Relaxed structures: P42/mnm MgF2(110) on Pnma Ca3SiO(001)

3 cells of MgF2(110) on 1 of Ca3SiO(001), with [1-10] along [100]; the film is strained by +3.2% and +2.2% in the plane and −1.0% along its normal. The learned potential PET-MAD placed the film on the substrate, for up to three pairs of terminations. DFT then relaxed up to 6 Å on each side of the interface, with the rest of the substrate held and the rest of the film rigid, and the same atoms of each slab alone.

The interface (42 Ca, 72 F, 36 Mg, 14 O and 14 Si atoms), relaxed in r2SCAN+rVV10:
178
Lattice="6.6321 0 0 0 9.3745 0 0 0 56" pbc="T T F"
Ca 1.152 0.004 6.904
Ca 1.152 4.689 6.903
Ca 3.467 7.03 7.973
O 3.128 4.707 8.1
O 3.129 9.352 8.101
Ca 3.38 2.344 8.153
Si 0.096 2.345 8.274
Si 0.126 7.03 8.339
Ca 5.114 4.732 9.559
Ca 5.112 9.329 9.56
Ca 1.83 4.803 9.991
Ca 1.83 9.254 9.991
Ca 6.631 2.343 11.29
Si 3.334 2.347 11.444
Si 3.387 7.031 11.447
O 0.003 0.012 11.463
O 0.004 4.675 11.463
Ca 6.562 7.031 11.594
Ca 4.93 0.155 13.049
Ca 4.93 4.532 13.049
Ca 1.614 0.155 13.137
Ca 1.614 4.532 13.137
Ca 3.313 7.031 14.538
O 3.316 0 14.756
Si 6.616 2.344 14.753
O 3.316 4.687 14.756
Si 0.016 7.031 14.759
Ca 3.319 2.344 14.974
Ca 5.019 4.842 16.375
Ca 5.019 9.219 16.375
Ca 1.702 4.842 16.463
Ca 1.702 9.219 16.463
Ca 0.003 2.344 17.864
O 0 0 18.082
Si 3.3 2.344 18.085
O 0 4.687 18.082
Si 3.333 7.031 18.079
Ca 6.629 7.031 18.3
Ca 4.93 0.155 19.701
Ca 4.93 4.532 19.701
Ca 1.614 0.155 19.789
Ca 1.614 4.532 19.789
Ca 3.313 7.031 21.19
O 3.316 0 21.408
Si 6.616 2.344 21.405
O 3.316 4.687 21.408
Si 0.016 7.031 21.411
Ca 3.319 2.344 21.626
Ca 5.019 4.842 23.027
Ca 5.019 9.219 23.027
Ca 1.702 4.842 23.115
Ca 1.702 9.219 23.115
Ca 0.07 2.342 24.511
Si 3.218 2.341 24.66
Si 3.316 7.029 24.721
O 6.606 0.002 24.756
O 6.605 4.681 24.755
Ca 6.627 7.029 24.996
Ca 4.695 0.194 26.127
Ca 4.696 4.486 26.128
Ca 1.475 4.543 26.65
Ca 1.476 0.136 26.65
O 3.391 0.008 27.922
O 3.388 4.668 27.921
Ca 3.139 7.026 27.996
Si 6.552 2.344 28.147
Si 0.025 7.023 28.098
Ca 3.034 2.337 28.545
Ca 5.234 4.719 29.175
Ca 5.244 9.333 29.173
F 3.594 7 30.459
F 3.63 0.87 30.591
F 3.622 3.758 30.584
Mg 0.489 7.009 30.84
F 5.641 5.284 31.44
F 5.649 8.715 31.441
F 1.591 5.43 31.592
F 1.598 8.575 31.598
Mg 0.411 0.791 31.81
Mg 0.405 3.834 31.795
Mg 3.575 5.443 31.762
Mg 3.583 8.559 31.76
F 1.692 2.313 31.887
Mg 3.715 2.314 31.927
F 5.713 2.309 31.923
F 3.664 7.001 33.002
F 3.647 0.685 33.075
F 3.646 3.941 33.073
F 0.35 0.728 33.737
F 0.349 3.898 33.73
F 0.302 7.002 33.697
Mg 3.644 0.735 35.023
Mg 0.33 2.314 35.009
F 2.352 2.313 34.982
F 4.942 2.313 34.971
Mg 3.644 3.891 35.023
F 2.349 5.449 34.992
F 4.944 5.439 35.002
Mg 0.329 5.483 34.95
Mg 3.655 7 34.991
Mg 0.33 8.516 34.954
F 2.349 8.551 34.993
F 4.944 8.562 35.003
F 0.33 0.75 36.263
F 0.33 3.875 36.263
F 0.33 7 36.263
F 3.647 0.751 36.96
F 3.647 3.876 36.96
F 3.647 7 36.96
Mg 0.331 0.752 38.217
F 1.634 2.31 38.218
Mg 3.646 2.313 38.218
F 5.66 2.318 38.219
Mg 0.331 3.877 38.217
F 1.634 5.434 38.218
Mg 3.646 5.438 38.218
F 5.66 5.443 38.219
Mg 0.331 7.002 38.217
F 1.634 8.559 38.218
Mg 3.646 8.563 38.218
F 5.66 8.568 38.219
F 3.646 0.75 39.475
F 3.646 3.875 39.475
F 3.646 7 39.475
F 0.331 0.751 40.172
F 0.331 3.876 40.172
F 0.331 7 40.172
Mg 3.647 0.752 41.429
Mg 0.33 2.313 41.43
F 2.344 2.318 41.431
F 4.95 2.31 41.43
Mg 3.647 3.877 41.429
Mg 0.33 5.438 41.43
F 2.344 5.443 41.431
F 4.95 5.434 41.43
Mg 3.647 7.002 41.429
Mg 0.33 8.563 41.43
F 2.344 8.568 41.431
F 4.95 8.559 41.43
F 0.33 0.75 42.687
F 0.33 3.875 42.687
F 0.33 7 42.687
F 3.647 0.751 43.383
F 3.647 3.876 43.383
F 3.647 7 43.383
Mg 3.649 2.313 44.613
Mg 3.649 5.438 44.613
Mg 3.649 8.563 44.613
Mg 0.333 0.751 44.687
F 1.644 2.313 44.659
F 5.656 2.314 44.656
Mg 0.333 3.876 44.687
F 1.644 5.438 44.659
F 5.656 5.438 44.656
Mg 0.333 7.001 44.687
F 1.644 8.563 44.659
F 5.656 8.563 44.656
F 3.643 0.75 45.889
F 3.643 3.875 45.889
F 3.643 7 45.889
F 0.332 0.75 46.647
F 0.332 3.875 46.647
F 0.332 7 46.647
Mg 3.647 0.752 47.798
Mg 3.647 3.877 47.798
Mg 3.647 7.002 47.798
Mg 0.331 2.314 48.04
F 2.409 2.313 47.992
F 4.886 2.314 47.997
Mg 0.331 5.439 48.04
F 2.409 5.438 47.992
F 4.886 5.439 47.997
Mg 0.331 8.564 48.04
F 2.409 8.563 47.992
F 4.886 8.564 47.997
F 0.332 0.751 49.157
F 0.332 3.876 49.157
F 0.332 7 49.157

The strained slab of P42/mnm MgF2(110) alone (72 F and 36 Mg atoms), relaxed in r2SCAN+rVV10:
108
Lattice="6.6321 0 0 0 9.3745 0 0 0 32" pbc="T T F"
F 3.637 0.74 6.675
F 3.637 3.865 6.675
F 3.637 6.99 6.675
F 1.557 2.303 7.834
Mg 3.636 2.303 7.776
F 5.715 2.303 7.834
F 1.557 5.428 7.834
Mg 3.636 5.428 7.776
F 5.715 5.428 7.834
F 1.557 8.552 7.834
Mg 3.636 8.552 7.776
F 5.715 8.552 7.834
Mg 0.32 0.74 8.02
Mg 0.32 3.865 8.02
Mg 0.32 6.99 8.02
F 3.637 0.74 9.184
F 3.637 3.865 9.184
F 3.637 6.99 9.184
F 0.32 0.74 9.931
F 0.32 3.865 9.931
F 0.32 6.99 9.931
Mg 3.637 0.74 11.14
Mg 3.637 3.865 11.14
Mg 3.637 6.99 11.14
Mg 0.32 2.303 11.209
F 2.327 2.303 11.176
F 4.946 2.303 11.175
Mg 0.32 5.428 11.209
F 2.327 5.428 11.176
F 4.946 5.428 11.175
Mg 0.32 8.552 11.209
F 2.327 8.553 11.176
F 4.946 8.552 11.175
F 0.32 0.74 12.441
F 0.32 3.865 12.441
F 0.32 6.99 12.441
F 3.637 0.741 13.137
F 3.637 3.865 13.137
F 3.637 6.99 13.137
Mg 0.321 0.742 14.395
F 1.624 2.3 14.396
Mg 3.636 2.303 14.395
F 5.65 2.308 14.397
Mg 0.321 3.867 14.395
F 1.624 5.424 14.396
Mg 3.636 5.428 14.395
F 5.65 5.433 14.397
Mg 0.321 6.992 14.395
F 1.624 8.549 14.396
Mg 3.636 8.553 14.395
F 5.65 8.558 14.397
F 3.636 0.74 15.652
F 3.636 3.865 15.652
F 3.636 6.99 15.652
F 0.321 0.741 16.349
F 0.321 3.865 16.349
F 0.321 6.99 16.349
Mg 3.637 0.742 17.607
Mg 0.32 2.303 17.607
F 2.334 2.308 17.608
F 4.94 2.3 17.608
Mg 3.637 3.867 17.607
Mg 0.32 5.428 17.607
F 2.334 5.433 17.608
F 4.94 5.424 17.608
Mg 3.637 6.992 17.607
F 4.94 8.549 17.608
Mg 0.32 8.553 17.607
F 2.334 8.558 17.608
F 0.32 0.74 18.864
F 0.32 3.865 18.864
F 0.32 6.99 18.864
F 3.637 0.741 19.561
F 3.637 3.865 19.561
F 3.637 6.99 19.561
F 1.634 2.303 20.836
Mg 3.639 2.303 20.79
F 5.646 2.304 20.834
F 1.634 5.428 20.836
Mg 3.639 5.428 20.79
F 5.646 5.428 20.834
F 1.634 8.553 20.836
Mg 3.639 8.553 20.79
F 5.646 8.553 20.834
Mg 0.323 0.741 20.865
Mg 0.323 3.866 20.865
Mg 0.323 6.991 20.865
F 3.633 0.74 22.067
F 3.633 3.865 22.067
F 3.633 6.99 22.067
F 0.322 0.74 22.824
F 0.322 3.865 22.824
F 0.322 6.99 22.824
Mg 3.637 0.742 23.976
Mg 3.637 3.867 23.976
Mg 3.637 6.992 23.976
Mg 0.321 2.304 24.217
F 2.399 2.303 24.169
F 4.876 2.304 24.175
Mg 0.321 5.429 24.217
F 2.399 5.428 24.169
F 4.876 5.429 24.175
Mg 0.321 8.553 24.217
F 2.399 8.553 24.169
F 4.876 8.553 24.175
F 0.322 0.741 25.334
F 0.322 3.866 25.334
F 0.322 6.99 25.334

The interface (42 Ca, 72 F, 36 Mg, 14 O and 14 Si atoms), relaxed in r2SCAN+rVV10:
178
Lattice="6.6321 0 0 0 9.3745 0 0 0 56" pbc="T T F"
Ca 5.651 0.018 6.87
Ca 1.009 4.676 6.883
Ca 3.315 7.035 7.947
O 3.01 4.701 8.048
O 3.633 9.357 8.038
Ca 3.313 2.338 8.105
Si 0.01 2.345 8.269
Si 0.014 7.04 8.309
Ca 5.03 4.746 9.566
Ca 1.641 9.314 9.62
Ca 4.912 9.264 9.91
Ca 1.762 4.786 9.951
Ca 0.006 2.345 11.275
Si 3.304 2.343 11.416
Si 3.326 7.037 11.421
O 0.01 0.011 11.454
O 6.614 4.675 11.451
Ca 0.006 7.029 11.589
Ca 4.93 0.155 13.033
Ca 4.93 4.532 13.033
Ca 1.614 0.155 13.121
Ca 1.614 4.532 13.121
Ca 3.313 7.031 14.522
O 3.316 0 14.74
Si 6.616 2.344 14.737
O 3.316 4.687 14.74
Si 0.016 7.031 14.743
Ca 3.319 2.344 14.958
Ca 1.702 4.842 16.447
Ca 5.019 4.842 16.359
Ca 1.702 9.219 16.447
Ca 5.019 9.219 16.359
Ca 0.003 2.344 17.848
O 0 0 18.066
Si 3.3 2.344 18.069
O 0 4.687 18.066
Si 3.333 7.031 18.063
Ca 6.629 7.031 18.284
Ca 4.93 0.155 19.685
Ca 4.93 4.532 19.685
Ca 1.614 0.155 19.773
Ca 1.614 4.532 19.773
Ca 3.313 7.031 21.174
O 3.316 0 21.392
Si 6.616 2.344 21.389
O 3.316 4.687 21.392
Si 0.016 7.031 21.395
Ca 3.319 2.344 21.61
Ca 5.019 4.842 23.011
Ca 5.019 9.219 23.011
Ca 1.702 4.842 23.099
Ca 1.702 9.219 23.099
Ca 6.629 2.347 24.441
Si 3.319 2.341 24.657
Si 3.336 7.043 24.669
O 0.031 0.035 24.752
O 6.618 4.658 24.754
Ca 0.003 7.033 24.999
Ca 1.915 0.157 26.125
Ca 4.694 4.56 26.082
Ca 5.165 0.181 26.731
Ca 1.45 4.501 26.773
O 3.199 0.014 27.896
O 3.444 4.685 27.886
Ca 3.319 7.037 27.895
Si 0.004 7.042 28.019
Ca 3.332 2.346 28.536
Si 0.007 2.345 28.675
Ca 5.212 4.855 29.222
Ca 1.431 9.219 29.236
F 3.311 7.055 30.401
F 3.433 3.819 30.546
F 3.203 0.907 30.55
F 5.337 5.422 31.509
Mg 6.63 7.051 31.49
F 1.296 8.678 31.519
Mg 6.517 0.914 31.716
Mg 0.113 3.819 31.727
F 1.265 5.46 31.655
Mg 3.232 5.489 31.688
Mg 3.401 8.615 31.696
F 5.366 8.642 31.656
Mg 3.315 2.366 31.902
F 1.336 2.317 31.995
F 5.295 2.419 31.994
F 3.316 7.05 32.946
F 3.361 0.721 33.032
F 3.269 4.014 33.031
F 6.629 7.051 33.566
F 6.614 0.764 33.678
F 0.014 3.971 33.682
F 2.019 2.361 34.931
F 4.609 2.374 34.931
Mg 6.63 2.366 34.928
Mg 0 5.513 34.92
F 4.62 5.507 34.938
Mg 3.314 7.054 34.934
F 2.009 8.601 34.937
Mg 6.628 8.596 34.916
Mg 3.318 0.79 34.966
Mg 3.311 3.945 34.965
F 2.01 5.515 34.954
F 4.619 8.593 34.952
F 6.63 0.805 36.2
F 6.63 3.93 36.2
F 6.63 7.054 36.2
F 3.314 0.805 36.897
F 3.314 3.93 36.897
F 3.314 7.055 36.897
Mg 6.631 0.807 38.155
F 1.302 2.364 38.156
Mg 3.314 2.367 38.155
F 5.328 2.373 38.157
Mg 6.631 3.931 38.155
F 1.302 5.489 38.156
Mg 3.314 5.492 38.155
F 5.328 5.498 38.157
Mg 6.631 7.056 38.155
F 1.302 8.614 38.156
Mg 3.314 8.617 38.155
F 5.328 8.622 38.157
F 3.314 0.805 39.412
F 3.314 3.93 39.412
F 3.314 7.054 39.412
F 6.631 0.805 40.109
F 6.631 3.93 40.109
F 6.631 7.055 40.109
Mg 3.315 0.807 41.367
F 2.012 2.373 41.368
F 4.618 2.364 41.368
Mg 6.63 2.367 41.367
Mg 3.315 3.931 41.367
F 2.012 5.498 41.368
F 4.618 5.489 41.368
Mg 6.63 5.492 41.367
Mg 3.315 7.056 41.367
F 2.012 8.622 41.368
F 4.618 8.614 41.368
Mg 6.63 8.617 41.367
F 6.63 0.805 42.624
F 6.63 3.93 42.624
F 6.63 7.054 42.624
F 3.314 0.805 43.321
F 3.314 3.93 43.321
F 3.314 7.055 43.321
Mg 0.001 0.805 44.625
F 1.312 2.367 44.596
Mg 3.317 2.367 44.55
F 5.323 2.368 44.593
Mg 0.001 3.93 44.625
F 1.312 5.492 44.596
Mg 3.317 5.492 44.55
F 5.323 5.493 44.593
Mg 0.001 7.055 44.625
F 1.312 8.617 44.596
Mg 3.317 8.617 44.55
F 5.323 8.618 44.593
F 3.311 0.804 45.827
F 3.311 3.929 45.827
F 3.311 7.054 45.827
F -0.001 0.805 46.584
F -0.001 3.93 46.584
F -0.001 7.054 46.584
Mg 3.314 0.806 47.736
Mg 3.314 3.931 47.736
Mg 3.314 7.056 47.736
F 2.076 2.368 47.929
F 4.553 2.368 47.935
F 2.076 5.492 47.929
F 4.553 5.493 47.935
F 2.076 8.617 47.929
F 4.553 8.618 47.935
Mg 6.63 2.368 47.977
Mg 6.63 5.493 47.977
Mg 6.63 8.618 47.977
F 0 0.805 49.094
F 0 3.93 49.094
F 0 7.055 49.094
